Relaxed point defects in Y2Si2O7 (C2/m)

Each is one defect in a periodic cell, named by the atoms that it adds and removes. Nearby atoms may have rearranged, and its site needn't be the most stable one. Unless it was free, the lattice is the bulk crystal's, which may come from another functional.

One interstitial C atom (CO42Si12Y12, charge +4), loosely relaxed in r2SCAN:
67
Lattice="1.9284 0 -9.2661 0.9642 -8.9924 -4.633 -10.3257 -4.4962 0.007" pbc="T T T"
Y -4.156 -11.683 -13.555
O -6.3 -12.197 -12.844
O -2.617 -10.364 -12.701
O 0.054 -9.064 -12.651
Si -3.015 -8.932 -12.034
O -4.66 -8.993 -11.894
Si 0.773 -9.059 -11.21
Si -6.114 -8.987 -11.18
O -2.307 -8.834 -10.587
O 1.347 -4.571 -10.524
O -6.407 -10.355 -10.37
O 0.524 -7.685 -10.369
O -6.366 -7.683 -10.26
O -3.059 -5.812 -10.222
Y -4.969 -11.738 -9.271
Y -1.53 -7.157 -9.312
Y -8.4 -10.844 -9.206
Y -1.715 -1.885 -9.166
Y -8.307 -7.363 -9.046
Y -4.964 -6.408 -9.027
O -3.571 -10.295 -8.317
O -0.052 -3.152 -8.253
O -6.921 -12.152 -8.211
O -7.001 -5.846 -8.229
O -0.855 -9.036 -8.108
O -3.391 -7.642 -8.103
O -0.079 -5.873 -8.136
O -7.796 -9.111 -7.889
O -4.495 -4.561 -7.914
Si -0.442 -4.473 -7.364
Si -3.78 -9.029 -7.324
Si -7.381 -4.557 -7.297
O -2.045 -4.383 -7.085
O -5.37 -8.901 -6.961
O -8.762 -13.299 -6.836
Si -0.043 -8.939 -6.752
O -8.906 -4.887 -6.743
Si -3.593 -4.525 -6.566
Si -6.923 -9.021 -6.52
O -6.489 -4.484 -5.954
O -2.955 -9.168 -5.935
O 0.32 -4.422 -5.92
O -0.491 -7.832 -5.692
O -7.275 -7.632 -5.728
O -3.825 -5.857 -5.667
O -3.958 -3.19 -5.703
O -0.643 -1.395 -5.725
O -7.271 -10.315 -5.588
Y -9.235 -7.033 -5.001
Y 0.967 -6.353 -4.955
Y -2.676 -1.64 -4.901
Y -2.489 -7.34 -4.668
Y -5.853 -6.207 -4.665
O -4.521 -7.678 -3.689
O -0.972 -5.828 -3.724
O -7.992 -5.854 -3.61
O -5.368 -4.485 -3.281
O -1.038 -3.025 -3.272
O -9.156 -8.926 -3.233
Si -0.452 -4.625 -2.837
Si -8.199 -4.507 -2.747
C -1.749 -2.546 -2.222
O -2.844 -2.988 -1.943
Si -5.494 -4.468 -1.688
O -1.17 -1.583 -1.482
O -7.218 -4.575 -1.391
O -5.236 -3.085 -0.912

One interstitial C atom (CO42Si12Y12, charge -2), loosely relaxed in r2SCAN:
67
Lattice="1.9284 0 -9.2661 0.9642 -8.9924 -4.633 -10.3257 -4.4962 0.007" pbc="T T T"
O -5.835 -12.199 -12.865
O -2.604 -10.341 -12.831
O -0.047 -9.101 -12.56
Si -2.875 -8.978 -11.973
O 2.083 -7.16 -11.881
O -4.485 -8.782 -11.754
C -7.883 -12.961 -11.278
Si -6.013 -8.944 -11.198
Si 0.746 -9.003 -11.119
O 1.379 -4.538 -10.657
O -2.22 -9.037 -10.504
O -6.149 -10.295 -10.311
O 0.119 -7.726 -10.283
O -6.359 -7.636 -10.284
O -2.898 -5.824 -10.256
Y 1.972 -6.515 -9.686
Y -4.943 -11.847 -9.28
Y -1.497 -1.796 -9.257
Y -8.385 -7.376 -9.225
Y -4.994 -6.221 -9.225
Y -1.595 -7.249 -9.113
O -0.017 -5.928 -8.267
O -6.931 -12.16 -8.204
O -3.567 -10.418 -8.203
O -3.689 -7.74 -8.205
O -7.032 -5.864 -8.186
O -0.114 -3.246 -8.239
O -7.803 -9.108 -7.993
O -4.326 -4.525 -7.952
O -1.003 -9.043 -7.874
Si -0.348 -4.618 -7.368
Si -3.9 -9.089 -7.308
Si -7.24 -4.479 -7.28
O -1.95 -4.707 -7
O -5.452 -9.18 -6.827
Si -7.072 -9.103 -6.555
Si -0.107 -9.05 -6.522
Si -3.523 -4.609 -6.541
O -6.249 -4.638 -5.968
O 0.44 -4.532 -5.957
O -3.024 -9.047 -5.942
O -7.324 -7.716 -5.704
O -3.849 -5.967 -5.693
O -0.497 -1.413 -5.672
O -7.394 -10.393 -5.616
O -0.396 -7.705 -5.647
O -3.775 -3.272 -5.631
Y -5.916 -11.742 -4.656
Y 0.963 -2.782 -4.664
Y -2.394 -7.299 -4.575
Y -5.877 -6.346 -4.623
Y -2.496 -1.748 -4.616
Y -9.385 -10.794 -4.461
O -1.318 -5.537 -3.861
O -4.393 -7.652 -3.564
O -7.922 -5.861 -3.64
O -1.019 -2.985 -3.509
O -8.833 -8.953 -3.284
O -5.329 -4.577 -3.296
Si -1.416 -4.376 -2.752
Si -8.243 -4.525 -2.746
O 0.489 -0.078 -2.38
O -2.966 -4.274 -2.23
Si -4.545 -4.486 -1.882
O -7.439 -4.545 -1.333
O -4.907 -3.147 -1.024
O -1.37 -1.381 -0.976

One interstitial C atom (CO42Si12Y12, charge -1, atomic moments summing to 0.6 μB), loosely relaxed in r2SCAN:
67
Lattice="1.9284 0 -9.2661 0.9642 -8.9924 -4.633 -10.3257 -4.4962 0.007" pbc="T T T"
O -5.794 -12.237 -12.947
O -2.614 -10.328 -12.848
O -0.109 -9.037 -12.546
Si -2.873 -8.965 -11.984
O -4.466 -8.787 -11.665
O -7.908 -11.668 -11.554
C 2.408 -8.558 -11.567
Si -6.009 -8.928 -11.156
Si 0.694 -9.004 -11.122
O 1.363 -4.516 -10.632
O -2.136 -9.018 -10.543
O -6.394 -7.579 -10.322
O -2.895 -5.85 -10.283
O -6.156 -10.205 -10.176
O 0.269 -7.729 -10.19
Y 1.931 -6.336 -9.463
Y -4.945 -11.798 -9.27
Y -4.956 -6.238 -9.284
Y -8.392 -7.332 -9.244
Y -1.507 -1.784 -9.236
Y -1.583 -7.272 -9.141
O -7.007 -12.203 -8.285
O -3.543 -10.412 -8.211
O -3.663 -7.733 -8.21
O -6.97 -5.921 -8.207
O -0.073 -5.888 -8.248
O -0.102 -3.211 -8.194
O -7.847 -9.081 -7.975
O -4.336 -4.519 -7.981
O -0.994 -9.046 -7.879
Si -7.176 -4.523 -7.386
Si -3.902 -9.087 -7.326
Si -0.371 -4.579 -7.327
O -5.467 -9.192 -6.88
O -1.967 -4.618 -6.943
Si -7.075 -9.092 -6.551
Si -3.558 -4.555 -6.56
Si -0.123 -9.049 -6.511
O -6.354 -4.562 -5.974
O -3.048 -9.054 -5.946
O 0.432 -4.575 -5.922
O -7.329 -7.713 -5.7
O -3.899 -5.905 -5.705
O -3.84 -3.219 -5.66
O -0.476 -1.42 -5.685
O -7.406 -10.394 -5.634
O -0.406 -7.71 -5.623
Y -5.883 -11.733 -4.715
Y -2.467 -7.281 -4.665
Y -5.916 -6.31 -4.637
Y 0.959 -2.828 -4.646
Y -2.497 -1.76 -4.617
Y -9.364 -10.835 -4.418
O -7.954 -5.877 -3.653
O -1.221 -5.726 -3.738
O -4.441 -7.639 -3.602
O -1.049 -3.096 -3.574
O -8.81 -9.004 -3.258
O -5.36 -4.555 -3.309
Si -8.266 -4.545 -2.758
Si -1.408 -4.458 -2.752
O -2.969 -4.399 -2.299
O 0.482 -0.098 -2.333
Si -4.541 -4.512 -1.91
O -7.415 -4.532 -1.377
O -4.848 -3.168 -1.036
O -1.401 -1.382 -0.971

One interstitial C atom (CO42Si12Y12, charge +1, atomic moments summing to 0.6 μB), loosely relaxed in r2SCAN:
67
Lattice="1.9284 0 -9.2661 0.9642 -8.9924 -4.633 -10.3257 -4.4962 0.007" pbc="T T T"
O -5.791 -12.151 -13
O -2.623 -10.347 -12.86
O -0.02 -9.01 -12.586
Si -2.829 -9.005 -11.971
C -7.9 -13.143 -11.571
O -7.912 -11.926 -11.562
O -4.332 -8.879 -11.343
Si -5.98 -8.996 -11.148
Si 0.091 -9.026 -10.979
O -1.767 -9.059 -10.667
O 1.374 -4.542 -10.584
O -6.403 -7.637 -10.356
O -2.826 -5.846 -10.285
O -6.256 -10.294 -10.223
O 0.27 -7.653 -10.15
Y -4.911 -6.332 -9.466
Y 1.918 -6.297 -9.353
Y -8.387 -7.285 -9.252
Y -1.492 -1.786 -9.271
Y -4.969 -11.777 -9.234
Y -1.567 -7.197 -9.012
O -7.004 -12.189 -8.261
O -6.826 -5.942 -8.298
O -3.561 -10.379 -8.214
O -3.661 -7.717 -8.221
O -0.058 -5.857 -8.193
O -0.119 -3.174 -8.198
O -7.841 -9.027 -7.99
O -0.998 -9.046 -7.886
O -4.699 -4.534 -7.864
Si -6.58 -4.537 -7.546
Si -3.905 -9.058 -7.317
Si -0.451 -4.523 -7.346
O -2.114 -4.62 -7.188
O -5.465 -9.202 -6.857
Si -7.073 -9.039 -6.574
Si -3.63 -4.542 -6.567
Si -0.126 -9.035 -6.515
O -3.046 -9.025 -5.945
O -6.443 -4.527 -5.94
O 0.264 -4.529 -5.897
O -7.458 -10.362 -5.707
O -7.333 -7.679 -5.712
O -3.908 -5.885 -5.696
O -3.852 -3.204 -5.672
O -0.432 -7.688 -5.644
O -0.599 -1.441 -5.608
Y -5.89 -11.645 -4.858
Y -2.475 -7.26 -4.662
Y 0.962 -2.791 -4.655
Y -5.924 -6.295 -4.621
Y -9.37 -10.786 -4.524
Y -2.511 -1.887 -4.439
O -1.161 -5.791 -3.652
O -4.48 -7.665 -3.58
O -7.944 -5.873 -3.627
O -0.969 -3.138 -3.528
O -8.646 -9.032 -3.322
O -5.355 -4.551 -3.305
Si -8.272 -4.536 -2.747
Si -1.367 -4.489 -2.711
O -2.951 -4.33 -2.359
O 0.482 -0.068 -2.319
Si -4.51 -4.506 -1.924
O -7.402 -4.519 -1.376
O -4.842 -3.181 -1.029
O -1.411 -1.373 -0.994

One interstitial C atom (CO42Si12Y12, charge +3, atomic moments summing to 0.7 μB), loosely relaxed in r2SCAN:
67
Lattice="1.9284 0 -9.2661 0.9642 -8.9924 -4.633 -10.3257 -4.4962 0.007" pbc="T T T"
Y -4.12 -11.657 -13.56
O -6.252 -12.203 -12.85
O -2.562 -10.361 -12.757
O 0.033 -9.092 -12.653
Si -2.979 -8.973 -12.02
O -4.632 -9.107 -11.883
Si 0.763 -9.052 -11.216
Si -6.094 -9.041 -11.17
O -2.286 -8.88 -10.567
O 1.396 -4.626 -10.512
O 0.512 -7.662 -10.399
O -6.389 -10.392 -10.336
O -6.331 -7.708 -10.284
O -3.072 -5.803 -10.229
Y -4.947 -11.758 -9.284
Y -1.526 -7.142 -9.344
Y -1.664 -1.894 -9.28
Y -8.398 -10.856 -9.198
Y -8.36 -7.368 -9.144
Y -4.976 -6.394 -9.041
O -3.64 -10.26 -8.306
O -7.032 -5.862 -8.25
O -6.896 -12.153 -8.218
O -0.063 -5.867 -8.153
O -0.06 -3.146 -8.22
O -0.818 -8.894 -8.114
O -3.406 -7.615 -8.131
O -7.8 -9.077 -7.902
O -4.488 -4.546 -7.9
Si -0.433 -4.486 -7.358
Si -3.815 -8.979 -7.328
Si -7.385 -4.565 -7.311
O -2.034 -4.462 -7.068
O -5.394 -8.774 -6.928
O -8.761 -13.202 -6.809
O 1.41 -0.325 -6.786
Si -0.052 -8.922 -6.725
Si -6.955 -8.989 -6.519
Si -3.583 -4.528 -6.548
O -2.97 -9.12 -5.954
O -6.488 -4.514 -5.966
O 0.334 -4.454 -5.918
O -7.345 -7.642 -5.672
O -3.905 -3.178 -5.686
O -0.629 -1.369 -5.691
O -7.263 -10.315 -5.614
O -0.504 -7.823 -5.648
O -3.852 -5.857 -5.647
Y 0.961 -6.371 -4.927
Y 1.007 -2.582 -4.906
Y -5.886 -6.233 -4.658
Y -2.632 -1.639 -4.746
Y -2.489 -7.337 -4.63
O -0.971 -5.857 -3.7
O -4.543 -7.674 -3.646
O -8.042 -5.846 -3.59
O -5.378 -4.505 -3.294
O -0.947 -3.09 -3.332
O -9.131 -9.005 -3.215
Si -0.455 -4.634 -2.826
Si -8.215 -4.487 -2.738
C -1.872 -2.416 -2.424
O -2.775 -3.122 -1.892
Si -5.504 -4.466 -1.702
O -1.173 -1.539 -1.518
O -7.222 -4.567 -1.394
O -5.242 -3.079 -0.941

One interstitial C atom (CO84Si24Y24), relaxed in r2SCAN:
133
Lattice="7.848 8.9924 -4.6377 7.848 -8.9924 -4.6377 -12.8035 0 -4.6237" pbc="T T T"
Si 4.162 0.012 -12.118
O -1.029 -4.483 -11.566
C 2.414 0.516 -11.584
O 2.415 1.793 -11.583
Si 7.703 0.001 -11.205
Si 0.664 0.013 -11.054
O 1.388 -4.507 -10.591
O -2.065 -0.02 -10.559
O 4.816 -0.005 -10.634
O 11.709 0.005 -10.582
O 1.366 4.542 -10.632
O -2.914 -5.813 -10.295
O 3.974 -3.151 -10.306
O -2.927 -3.135 -10.294
O 0.509 -1.389 -10.265
O 7.403 -1.336 -10.31
O 7.386 1.341 -10.324
O -2.933 3.164 -10.285
O -2.962 5.844 -10.316
O 4.075 3.284 -10.201
O 0.325 1.311 -10.148
Y -1.439 -7.232 -9.372
Y 1.896 2.773 -9.375
Y 8.816 -2.746 -9.274
Y 5.382 -1.742 -9.273
Y 5.366 1.752 -9.277
Y 8.815 2.727 -9.273
Y -1.495 7.228 -9.317
Y -4.917 -6.219 -9.158
Y 1.947 -2.785 -9.248
Y -1.528 -1.766 -9.212
Y -1.584 1.761 -9.161
O -3.346 -7.681 -8.386
O 3.339 -1.333 -8.258
O 3.294 1.339 -8.307
O -3.532 7.603 -8.269
O -0.099 -5.826 -8.245
O 6.781 -3.154 -8.224
O -0.05 -3.147 -8.215
O -3.534 -1.355 -8.215
O 10.227 -1.335 -8.237
O -3.61 1.329 -8.2
O 10.244 1.341 -8.222
O 6.784 3.136 -8.24
O -0.105 3.177 -8.238
O -0.099 5.855 -8.237
O 5.921 0.005 -7.963
O 2.461 4.499 -7.971
O -4.39 -4.451 -7.9
O 2.505 -4.513 -7.939
O -1.009 -0.023 -7.89
O 12.815 -0.005 -7.915
O -4.411 4.486 -7.94
Si -0.389 -4.49 -7.352
Si -7.332 -4.422 -7.379
Si 3.011 0.017 -7.392
Si -0.403 4.514 -7.358
Si 6.461 4.478 -7.371
Si 6.493 -4.497 -7.33
Si -3.857 -0.028 -7.325
Si 9.926 0.001 -7.34
Si -7.297 4.501 -7.343
O -1.972 -4.378 -6.975
O 1.433 -0.019 -6.969
O 8.333 0.024 -6.968
O -1.993 4.501 -6.965
O 4.876 4.48 -6.976
O 1.448 -8.969 -6.939
O 4.906 -4.509 -6.93
O -8.9 -4.406 -6.923
O -5.436 -0.094 -6.946
Si 10.183 -4.475 -6.551
Si -7.015 -0.027 -6.569
Si 6.748 0.013 -6.568
Si 3.289 4.495 -6.578
Si 10.169 4.498 -6.556
Si 3.32 -4.514 -6.537
Si -3.539 -4.417 -6.516
Si -0.139 -0.006 -6.525
Si -3.573 4.499 -6.55
O 0.425 -4.522 -5.951
O -9.862 -0.022 -6.003
O 3.849 0.034 -6.001
O 0.411 4.516 -5.954
O 7.276 4.479 -5.967
O 7.322 -4.494 -5.938
O -3.034 0.01 -5.927
O 2.999 -5.856 -5.666
O 3.003 -3.169 -5.668
O -3.877 -3.066 -5.663
O -7.338 -1.354 -5.678
O 6.444 -1.328 -5.691
O -7.262 1.329 -5.692
O -0.434 1.345 -5.652
O 6.429 1.351 -5.686
O -3.865 3.162 -5.656
O 2.988 3.161 -5.683
O 3.003 5.839 -5.685
O 6.444 7.659 -5.651
O 6.489 -7.654 -5.602
O -0.434 -1.334 -5.623
Y 4.398 -1.715 -4.683
Y 4.396 1.753 -4.658
Y 7.838 6.206 -4.663
Y 4.417 -7.24 -4.63
Y 0.967 -2.778 -4.634
Y -5.91 -2.739 -4.635
Y 7.839 -2.74 -4.633
Y -2.466 -1.715 -4.588
Y -2.464 1.752 -4.612
Y -5.893 2.754 -4.628
Y 0.967 2.776 -4.636
Y 7.825 2.753 -4.639
Y 4.401 7.25 -4.635
O 5.717 -5.711 -3.71
O -1.071 -3.169 -3.602
O 5.802 -3.068 -3.604
O -4.512 -1.329 -3.578
O 2.369 -1.335 -3.646
O -4.497 1.35 -3.583
O 2.366 1.345 -3.618
O -1.055 3.161 -3.587
O 5.794 3.164 -3.614
O 5.812 5.842 -3.602
O 1.503 -4.522 -3.317
O -8.804 -0.019 -3.336
O -1.916 0.033 -3.269
O 4.966 0.011 -3.343
O 1.523 4.516 -3.318
Si -4.815 0.012 -2.701
Si 2.072 -0.006 -2.746
O 0.5 -0.023 -2.301
Si -1.078 0.016 -1.879
